Relaxed structures from a DFT study of one Ag atom on free-standing pristine monolayer 1H-MoS2, at 6% biaxial tension

They can include metastable forms and reference structures, such as a clean host or a free molecule. Learned potentials proposed many of the starting structures, and made any amorphous part.

A slab (AgMo27S54, net moment 1 μB), relaxed in r2SCAN+rVV10:
82
Lattice="15.1323 8.7367 0 -15.1323 8.7367 0 0 0 17" pbc="T T F"
S -6.734 3.886 6.148
S -3.378 3.887 6.149
S -0.002 3.893 6.14
S 3.377 3.887 6.149
S 6.732 3.888 6.147
S -11.762 6.79 6.141
S -8.407 6.799 6.144
S -5.05 6.797 6.144
S -1.685 6.793 6.143
S 1.685 6.793 6.145
S 5.047 6.799 6.146
S 8.404 6.799 6.146
S 11.759 6.789 6.14
S -10.079 9.719 6.147
S -6.722 9.71 6.144
S -3.363 9.702 6.144
S -0.002 9.7 6.147
S 3.361 9.703 6.146
S 6.721 9.711 6.146
S 10.077 9.717 6.15
S -5.044 12.619 6.145
S -1.68 12.605 6.15
S 5.04 12.618 6.145
S 1.701 0.983 6.157
S 13.428 9.717 6.156
S 1.678 12.606 6.15
S -0.003 15.509 6.156
Mo -0.003 1.958 7.63
Mo -8.413 4.856 7.644
Mo -5.054 4.861 7.647
Mo -1.688 4.857 7.643
Mo 1.686 4.854 7.643
Mo 5.053 4.862 7.647
Mo 8.41 4.856 7.644
Mo -10.085 7.771 7.642
Mo -6.725 7.769 7.642
Mo -3.366 7.763 7.642
Mo -0.002 7.761 7.643
Mo 3.365 7.764 7.644
Mo 6.724 7.772 7.645
Mo 10.082 7.768 7.644
Mo 13.434 7.756 7.632
Mo -8.397 10.683 7.646
Mo -5.042 10.677 7.642
Mo -1.685 10.665 7.647
Mo 1.681 10.667 7.647
Mo 5.04 10.677 7.644
Mo 8.395 10.682 7.648
Mo -3.365 13.585 7.643
Mo 3.363 13.583 7.645
Mo 1.693 16.494 7.631
Mo -3.392 1.958 7.657
Mo 3.393 1.959 7.657
Mo -0.001 13.558 7.657
S 1.683 0.973 9.13
S -6.736 3.889 9.144
S -3.376 3.899 9.143
S -0.003 3.886 9.135
S 3.374 3.898 9.144
S 6.734 3.889 9.144
S -11.767 6.793 9.135
S -8.407 6.8 9.14
S -5.05 6.801 9.142
S -1.685 6.793 9.141
S 1.683 6.793 9.14
S 5.047 6.801 9.144
S 8.405 6.798 9.142
S 11.764 6.792 9.137
S -10.069 9.711 9.144
S -6.72 9.709 9.141
S -3.366 9.7 9.142
S -0.002 9.696 9.144
S 3.363 9.7 9.143
S 6.718 9.711 9.144
S 10.068 9.71 9.145
S 13.448 9.706 9.132
S -5.043 12.618 9.141
S -1.69 12.6 9.144
S 1.688 12.602 9.145
S 5.041 12.618 9.142
S -0.004 15.53 9.133
Ag -15.122 8.737 10.86

A slab (AgMo27S54, net moment 1 μB), relaxed in r2SCAN+rVV10:
82
Lattice="15.1323 8.7367 0 -15.1323 8.7367 0 0 0 17" pbc="T T F"
S -6.732 3.887 6.202
S -3.378 3.892 6.207
S -0.002 3.892 6.228
S 3.377 3.891 6.206
S 6.73 3.888 6.2
S -8.412 6.798 6.199
S -5.054 6.797 6.199
S -1.691 6.798 6.199
S 1.691 6.801 6.2
S 5.051 6.801 6.2
S 8.409 6.798 6.199
S -13.445 9.703 6.229
S -10.084 9.713 6.2
S -6.727 9.707 6.195
S -3.366 9.707 6.194
S -0.002 9.704 6.197
S 3.364 9.709 6.196
S 6.724 9.71 6.197
S 10.081 9.713 6.203
S 13.443 9.702 6.229
S -5.047 12.617 6.194
S -1.682 12.61 6.199
S 1.681 12.611 6.201
S 5.043 12.618 6.197
S -3.364 15.521 6.2
S -0.003 15.513 6.205
S 3.361 15.521 6.203
Mo -0.001 1.942 7.704
Mo -8.412 4.855 7.698
Mo -5.058 4.86 7.705
Mo -1.707 4.873 7.708
Mo 1.706 4.872 7.705
Mo 5.056 4.863 7.704
Mo 8.41 4.855 7.696
Mo -10.089 7.768 7.698
Mo -6.729 7.77 7.695
Mo -3.371 7.771 7.696
Mo -0.002 7.767 7.696
Mo 3.37 7.775 7.697
Mo 6.729 7.772 7.698
Mo 10.087 7.764 7.698
Mo -11.742 10.691 7.709
Mo -8.4 10.68 7.697
Mo -5.046 10.677 7.692
Mo -1.685 10.672 7.695
Mo 1.682 10.673 7.697
Mo 5.044 10.679 7.695
Mo 8.397 10.68 7.699
Mo 11.743 10.691 7.709
Mo -3.368 13.579 7.696
Mo -0.002 13.574 7.704
Mo 3.366 13.579 7.699
Mo -1.688 16.47 7.707
Mo 1.682 16.471 7.707
S -3.381 3.894 9.202
S 0 3.94 9.201
S 3.379 3.894 9.201
S -8.41 6.799 9.195
S -5.054 6.805 9.197
S -1.694 6.812 9.196
S 1.693 6.814 9.194
S 5.052 6.806 9.197
S 8.408 6.796 9.195
S -13.406 9.679 9.202
S -10.07 9.709 9.198
S -6.723 9.709 9.193
S -3.368 9.709 9.193
S -0.003 9.705 9.194
S 3.365 9.71 9.196
S 6.721 9.711 9.197
S 10.069 9.708 9.198
S 13.405 9.678 9.202
S -8.396 12.623 9.196
S -5.047 12.613 9.194
S -1.688 12.605 9.196
S 1.684 12.607 9.198
S 5.044 12.615 9.197
S 8.395 12.622 9.199
S -3.374 15.511 9.197
S -0.003 15.51 9.201
S 3.371 15.514 9.196
Ag -0.002 1.946 10.806

A slab (AgMo27S54, net moment 1 μB), relaxed in r2SCAN+rVV10:
82
Lattice="15.1323 8.7367 0 -15.1323 8.7367 0 0 0 17" pbc="T T F"
S -3.374 3.871 6.147
S -8.411 6.77 6.143
S -5.054 6.777 6.145
S -1.698 6.775 6.147
S 1.681 6.781 6.139
S 5.058 6.776 6.148
S 8.415 6.776 6.146
S -10.081 9.679 6.138
S -6.727 9.687 6.144
S -3.369 9.687 6.144
S -0.005 9.681 6.144
S 3.365 9.681 6.143
S 6.73 9.686 6.144
S 10.088 9.689 6.144
S 13.441 9.679 6.139
S -8.397 12.607 6.148
S -5.041 12.599 6.143
S -1.682 12.59 6.144
S 1.681 12.586 6.145
S 5.042 12.591 6.143
S 8.401 12.599 6.144
S -3.36 15.507 6.143
S 0.002 15.493 6.147
S 3.358 15.493 6.147
S -0.021 3.871 6.155
S 3.382 3.87 6.154
S -13.451 9.66 6.153
Mo -0.014 1.909 7.629
Mo -5.057 4.835 7.645
Mo 1.681 4.845 7.63
Mo -10.09 7.738 7.642
Mo -6.732 7.745 7.642
Mo -3.374 7.75 7.645
Mo -0.008 7.742 7.642
Mo 3.367 7.745 7.642
Mo 6.735 7.749 7.645
Mo 10.094 7.745 7.642
Mo -11.756 10.646 7.63
Mo 1.681 10.647 7.642
Mo -8.405 10.657 7.642
Mo -5.046 10.659 7.642
Mo -1.686 10.652 7.642
Mo 5.046 10.652 7.642
Mo 8.406 10.658 7.642
Mo 11.765 10.66 7.642
Mo -6.715 13.571 7.645
Mo -3.36 13.566 7.642
Mo -0.002 13.554 7.645
Mo 3.364 13.554 7.645
Mo 6.72 13.566 7.642
Mo -1.682 16.473 7.641
Mo -1.712 4.847 7.656
Mo 5.071 4.847 7.655
Mo 1.68 16.446 7.654
S -3.384 3.864 9.143
S -0.003 3.86 9.129
S 3.363 3.858 9.13
S -8.411 6.771 9.14
S -5.057 6.778 9.143
S -1.696 6.786 9.144
S 1.681 6.775 9.134
S 5.056 6.787 9.142
S 8.418 6.777 9.143
S -13.451 9.682 9.13
S -10.087 9.682 9.135
S -6.728 9.687 9.14
S -3.369 9.689 9.142
S -0.004 9.681 9.14
S 3.364 9.681 9.141
S 6.73 9.689 9.142
S 10.088 9.688 9.139
S 13.448 9.681 9.133
S -8.388 12.6 9.142
S -5.039 12.598 9.142
S -1.684 12.589 9.142
S 1.681 12.583 9.142
S 5.044 12.589 9.142
S 8.398 12.598 9.142
S -3.36 15.507 9.14
S -0.008 15.489 9.142
S 3.368 15.489 9.141
Ag 1.677 2.889 10.862

A slab (AgMo27S54, net moment 1 μB), relaxed in r2SCAN+rVV10:
82
Lattice="15.1323 8.7367 0 -15.1323 8.7367 0 0 0 17" pbc="T T F"
S -6.726 3.885 6.195
S -3.367 3.884 6.193
S -0.002 3.877 6.194
S 3.364 3.882 6.192
S 6.724 3.884 6.194
S -11.753 6.803 6.203
S -8.4 6.801 6.2
S -5.045 6.794 6.196
S -1.682 6.787 6.199
S 1.68 6.786 6.197
S 5.042 6.793 6.192
S 8.398 6.8 6.197
S 11.753 6.805 6.202
S -13.442 9.71 6.197
S -10.08 9.712 6.198
S -6.721 9.71 6.199
S -3.362 9.698 6.2
S -0.003 9.689 6.203
S 3.36 9.698 6.198
S 6.72 9.711 6.196
S 10.078 9.711 6.197
S 13.44 9.711 6.196
S -5.053 12.625 6.2
S -1.69 12.614 6.225
S 1.689 12.615 6.224
S 5.05 12.627 6.198
S -0.001 15.54 6.223
Mo -3.371 1.948 7.694
Mo -0.003 1.94 7.693
Mo 3.369 1.949 7.694
Mo -1.684 4.848 7.694
Mo 1.682 4.847 7.693
Mo -8.399 4.857 7.697
Mo -5.045 4.854 7.694
Mo 5.043 4.854 7.692
Mo 8.396 4.857 7.696
Mo -13.427 7.782 7.703
Mo -10.076 7.775 7.703
Mo -6.721 7.768 7.697
Mo -3.366 7.756 7.697
Mo 0 7.75 7.702
Mo 3.364 7.755 7.694
Mo 6.718 7.768 7.694
Mo 10.073 7.774 7.701
Mo 13.425 7.784 7.703
Mo -1.686 10.648 7.707
Mo 1.681 10.648 7.704
Mo -8.403 10.683 7.696
Mo -5.043 10.678 7.698
Mo 5.043 10.68 7.695
Mo 8.402 10.683 7.694
Mo -3.39 13.604 7.705
Mo -0.001 13.591 7.698
Mo 3.39 13.603 7.706
S -1.694 0.987 9.193
S 1.691 0.986 9.192
S -6.723 3.884 9.194
S -3.367 3.885 9.193
S -0.002 3.878 9.191
S 3.365 3.885 9.192
S 6.721 3.886 9.194
S -11.753 6.806 9.199
S -8.396 6.799 9.197
S -5.045 6.791 9.195
S -1.685 6.781 9.195
S 1.685 6.781 9.194
S 5.042 6.791 9.192
S 8.392 6.799 9.194
S 11.751 6.808 9.198
S -10.081 9.718 9.196
S -6.723 9.71 9.195
S -3.371 9.69 9.198
S -0.001 9.686 9.199
S 3.369 9.689 9.193
S 6.721 9.71 9.192
S 10.077 9.717 9.194
S -5.064 12.624 9.195
S -1.727 12.594 9.199
S 1.725 12.594 9.198
S 5.062 12.621 9.196
S -0.002 15.585 9.197
Ag 0 13.591 10.808

A slab (AgMo27S54, net moment 1 μB), relaxed in r2SCAN+rVV10:
82
Lattice="15.1323 8.7367 0 -15.1323 8.7367 0 0 0 17" pbc="T T F"
S -6.663 3.858 6.848
S -3.343 4.175 6.798
S 8.2 6.64 6.79
S 4.999 6.734 6.848
S -8.343 6.763 6.849
S -5.027 6.895 6.837
S -6.751 9.704 6.848
S 3.447 9.658 6.841
S 6.796 9.669 6.849
S 5.153 12.561 6.85
S 3.323 3.838 6.888
S 0.018 3.972 6.902
S -11.633 6.719 6.903
S 1.69 6.819 6.857
S 11.557 6.752 6.907
S -1.643 6.921 6.85
S 10.236 9.624 6.926
S -10.119 9.658 6.886
S -3.343 9.772 6.859
S 0.039 9.752 6.862
S -8.492 12.534 6.854
S 1.84 12.519 6.885
S -5.114 12.571 6.869
S -1.634 12.682 6.928
S -1.75 1.268 6.95
S -13.489 9.636 7.017
S 0.241 15.358 7.112
Mo -5.032 4.977 8.347
Mo -6.706 7.788 8.349
Mo -3.362 2.409 8.381
Mo -8.321 4.816 8.352
Mo 5 4.803 8.368
Mo 1.687 4.91 8.386
Mo -1.665 5.031 8.375
Mo 9.734 7.51 8.374
Mo -9.987 7.704 8.383
Mo 3.379 7.743 8.353
Mo 6.668 7.699 8.353
Mo 0.035 7.833 8.362
Mo -3.341 7.852 8.354
Mo 12.045 8.588 8.439
Mo -11.771 10.649 8.415
Mo -8.44 10.627 8.368
Mo 1.795 10.603 8.363
Mo 5.132 10.623 8.35
Mo 8.466 10.649 8.353
Mo -5.076 10.659 8.362
Mo -1.652 10.713 8.375
Mo -6.849 13.504 8.364
Mo -3.466 13.517 8.388
Mo 0.23 13.453 8.437
Mo 3.527 13.498 8.388
Mo 0.008 2.123 8.474
Mo 1.934 16.346 8.517
Ag -0.586 17 9.554
S -6.66 3.861 9.848
S 10.197 9.621 9.826
S 3.345 3.877 9.889
S 0.016 4.058 9.918
S -3.376 4.216 9.924
S 8.18 6.641 9.931
S -11.508 6.67 9.941
S 5.002 6.749 9.864
S 11.503 6.722 9.906
S -8.31 6.752 9.868
S 1.699 6.846 9.874
S -5.032 6.893 9.857
S -1.651 6.938 9.874
S 3.459 9.649 9.863
S -10.074 9.656 9.888
S -6.743 9.692 9.867
S 0.047 9.741 9.869
S 6.792 9.669 9.85
S -3.353 9.757 9.865
S 1.895 12.444 9.898
S -8.487 12.538 9.877
S 5.182 12.54 9.872
S -5.133 12.555 9.873
S -1.655 12.646 9.869
S -1.868 1.463 10.038
S -13.393 9.713 9.965
S 0.586 15.074 10.21

A slab (AgMo27S54, net moment 1 μB), relaxed in r2SCAN+rVV10:
82
Lattice="15.1323 8.7367 0 -15.1323 8.7367 0 0 0 17" pbc="T T F"
S 0.587 15.073 6.789
S -1.867 1.466 6.964
S -13.392 9.712 7.035
S 3.345 3.877 7.112
S 0.016 4.057 7.083
S -3.376 4.216 7.077
S 8.181 6.641 7.07
S -11.509 6.67 7.06
S 5.002 6.749 7.136
S 11.506 6.723 7.097
S -8.311 6.752 7.134
S 1.699 6.845 7.127
S -5.033 6.894 7.144
S -1.651 6.937 7.127
S 3.459 9.648 7.138
S -10.074 9.656 7.113
S -6.743 9.692 7.134
S 0.047 9.741 7.132
S -3.352 9.757 7.136
S 1.895 12.443 7.103
S -8.487 12.538 7.124
S 5.182 12.54 7.129
S -5.133 12.555 7.129
S -1.654 12.647 7.133
S -6.661 3.861 7.153
S 10.198 9.62 7.176
S 6.793 9.669 7.151
Ag -0.588 16.999 7.443
Mo 0.007 2.121 8.526
Mo 1.932 16.348 8.483
Mo -3.362 2.41 8.621
Mo -8.321 4.816 8.649
Mo 5 4.802 8.633
Mo 1.686 4.909 8.616
Mo -1.665 5.031 8.626
Mo 9.736 7.511 8.628
Mo -9.988 7.704 8.619
Mo 3.379 7.742 8.648
Mo 6.668 7.699 8.649
Mo 0.035 7.832 8.639
Mo -3.341 7.852 8.647
Mo 12.047 8.589 8.565
Mo -11.772 10.649 8.585
Mo -8.44 10.628 8.633
Mo 1.795 10.602 8.638
Mo 8.467 10.649 8.649
Mo -5.076 10.659 8.64
Mo -1.651 10.713 8.626
Mo -6.849 13.504 8.637
Mo -3.467 13.517 8.614
Mo 0.232 13.453 8.564
Mo 3.526 13.498 8.613
Mo -5.032 4.978 8.655
Mo -6.707 7.788 8.652
Mo 5.132 10.623 8.651
S 0.242 15.357 9.891
S -13.49 9.635 9.984
S -1.75 1.272 10.053
S 3.322 3.838 10.113
S 0.018 3.971 10.098
S -11.635 6.72 10.097
S 1.691 6.818 10.144
S 11.558 6.751 10.095
S 10.236 9.623 10.076
S -10.12 9.659 10.115
S -3.343 9.772 10.142
S 0.04 9.751 10.139
S -8.493 12.534 10.147
S 1.841 12.518 10.116
S -5.115 12.571 10.133
S -1.633 12.682 10.073
S -6.664 3.858 10.153
S -3.343 4.176 10.203
S 8.2 6.64 10.211
S 4.999 6.734 10.154
S -8.344 6.764 10.152
S -5.028 6.896 10.164
S -1.643 6.921 10.151
S -6.751 9.704 10.153
S 3.447 9.657 10.159
S 6.796 9.669 10.152
S 5.153 12.561 10.151
